Relaxed surfaces of AgBi3 (Imm2)

Miller indices refer to the conventional cell with roughly a = 3.4 Å, b = 12.5 Å, c = 5.6 Å. A slab's termination, or an adsorbate's site, needn't be the most stable one. Unless it was free, the lattice is the bulk crystal's, which may come from another functional.

A (010) slab with H added as an adsorbate (4 Ag, 12 Bi and 1 H atoms), relaxed in r2SCAN with the first 8 atoms held:
17
Lattice="3.3576 5.4489 0 -3.3576 5.4489 0 0 0 25.4928" pbc="T T F"
Bi 0 4.002 6.001
Bi 0 9.451 6.001
Ag -1.679 2.961 8.214
Ag 1.679 2.961 8.214
Bi 0 0.408 8.42
Bi 0 5.857 8.42
Bi 0 3.485 10.725
Bi 0 8.933 10.725
Bi -1.679 6.305 12.149
Bi 1.679 6.069 12.57
Bi 1.679 3.261 14.418
Bi -1.679 2.938 14.817
Ag -3.091 5.677 14.95
Ag -0.266 5.677 14.95
H 1.679 5.293 16.923
Bi -1.679 7.215 17.073
Bi 1.679 7.002 17.539

A (010) slab with H added as an adsorbate (4 Ag, 12 Bi and 1 H atoms), relaxed in r2SCAN with the first 8 atoms held:
17
Lattice="3.3576 5.4489 0 -3.3576 5.4489 0 0 0 25.4928" pbc="T T F"
Bi 0 4.002 6.001
Bi 0 9.451 6.001
Ag -1.679 2.961 8.214
Ag 1.679 2.961 8.214
Bi 0 0.408 8.42
Bi 0 5.857 8.42
Bi 0 3.485 10.725
Bi 0 8.933 10.725
Bi -1.694 6.219 12.381
Bi 1.694 6.219 12.381
Bi -1.647 3.106 14.662
Bi 1.647 3.106 14.662
Ag 0 5.664 14.803
Ag 0 0.188 15.054
Bi -1.643 6.79 17.175
Bi 1.643 6.79 17.175
H 0 2.34 17.733

A (010) slab with S added as an adsorbate (4 Ag, 12 Bi and 1 S atoms), relaxed in r2SCAN with the first 8 atoms held:
17
Lattice="3.3576 5.4489 0 -3.3576 5.4489 0 0 0 25.4928" pbc="T T F"
Bi 0 4.002 6.001
Bi 0 9.451 6.001
Ag -1.679 2.961 8.214
Ag 1.679 2.961 8.214
Bi 0 0.408 8.42
Bi 0 5.857 8.42
Bi 0 3.485 10.725
Bi 0 8.933 10.725
Bi -1.767 6.179 12.364
Bi 1.767 6.179 12.364
Bi -1.824 3.07 14.587
Bi 1.824 3.07 14.587
Ag 0 5.55 14.662
Ag 0 0.423 15.067
S 0 5.096 17.24
Bi -1.664 7.132 17.369
Bi 1.664 7.132 17.369

A (010) slab (4 Ag and 12 Bi atoms), relaxed in r2SCAN with the first 8 atoms held:
16
Lattice="3.3576 5.4489 0 -3.3576 5.4489 0 0 0 25.4928" pbc="T T F"
Bi 0 4.002 6.001
Bi 0 9.451 6.001
Ag -1.679 2.961 8.214
Ag 1.679 2.961 8.214
Bi 0 0.408 8.42
Bi 0 5.857 8.42
Bi 0 3.485 10.725
Bi 0 8.933 10.725
Bi -1.67 6.208 12.363
Bi 1.67 6.208 12.363
Bi -1.737 3.184 14.615
Bi 1.737 3.184 14.615
Ag 0 0.316 14.857
Ag 0 5.724 14.966
Bi -1.829 6.886 17.101
Bi 1.829 6.886 17.101

A (010) slab with OH added as an adsorbate (4 Ag, 12 Bi, 1 H and 1 O atoms), relaxed in RPBE with the first 10 atoms held:
18
Lattice="3.3576 5.4489 0 -3.3576 5.4489 0 0 0 25.6709" pbc="T T F"
Bi 0 4.219 5.909
Bi 0 9.668 5.909
Ag -1.679 3.086 8.18
Ag 1.679 3.086 8.18
Bi 0 0.487 8.489
Bi 0 5.936 8.489
Bi 0 3.458 10.903
Bi 0 8.907 10.903
Bi -1.679 6.183 12.268
Bi 1.679 6.183 12.268
Bi 1.686 3.187 14.701
Ag 0.092 0.307 14.94
Bi -1.679 3.086 14.882
Ag -0.084 5.753 14.944
Bi 1.695 6.553 17.294
Bi -1.689 7.352 17.489
O 1.674 3.895 18.499
H 1.666 3.766 19.464

A (010) slab with OH added as an adsorbate (4 Ag, 12 Bi, 1 H and 1 O atoms), relaxed in RPBE with the first 10 atoms held:
18
Lattice="3.3576 5.4489 0 -3.3576 5.4489 0 0 0 25.6709" pbc="T T F"
Bi 0 4.219 5.909
Bi 0 9.668 5.909
Ag -1.679 3.086 8.18
Ag 1.679 3.086 8.18
Bi 0 0.487 8.489
Bi 0 5.936 8.489
Bi 0 3.458 10.903
Bi 0 8.907 10.903
Bi -1.679 6.183 12.268
Bi 1.679 6.183 12.268
Bi -1.666 3.181 14.783
Bi 1.666 3.181 14.783
Ag 0 5.813 14.92
Ag 0 0.349 15.006
Bi -1.665 6.949 17.356
Bi 1.665 6.949 17.356
H 0 3.74 18.298
O 0 2.805 18.575

A (010) slab with Cl added as an adsorbate (4 Ag, 12 Bi and 1 Cl atoms), relaxed in r2SCAN with the first 8 atoms held:
17
Lattice="3.3576 5.4489 0 -3.3576 5.4489 0 0 0 25.4928" pbc="T T F"
Bi 0 4.002 6.001
Bi 0 9.451 6.001
Ag -1.679 2.961 8.214
Ag 1.679 2.961 8.214
Bi 0 0.408 8.42
Bi 0 5.857 8.42
Bi 0 3.485 10.725
Bi 0 8.933 10.725
Bi -1.679 6.028 12.112
Bi 1.679 6.492 12.491
Bi 1.679 3.35 14.55
Ag -3.119 5.711 14.782
Ag -0.239 5.711 14.782
Bi -1.679 2.999 14.871
Bi -1.679 7.008 17.001
Bi 1.679 6.45 17.219
Cl -1.679 3.195 18.609

A (010) slab with Cl added as an adsorbate (4 Ag, 12 Bi and 1 Cl atoms), relaxed in r2SCAN with the first 8 atoms held:
17
Lattice="3.3576 5.4489 0 -3.3576 5.4489 0 0 0 25.4928" pbc="T T F"
Bi 0 4.002 6.001
Bi 0 9.451 6.001
Ag -1.679 2.961 8.214
Ag 1.679 2.961 8.214
Bi 0 0.408 8.42
Bi 0 5.857 8.42
Bi 0 3.485 10.725
Bi 0 8.933 10.725
Bi -1.694 6.296 12.423
Bi 1.694 6.296 12.423
Ag 0 5.395 14.722
Bi -1.616 2.825 14.872
Bi 1.616 2.825 14.872
Ag 0 10.806 14.867
Bi -1.515 6.188 17.162
Bi 1.515 6.188 17.162
Cl 0 3.482 18.084
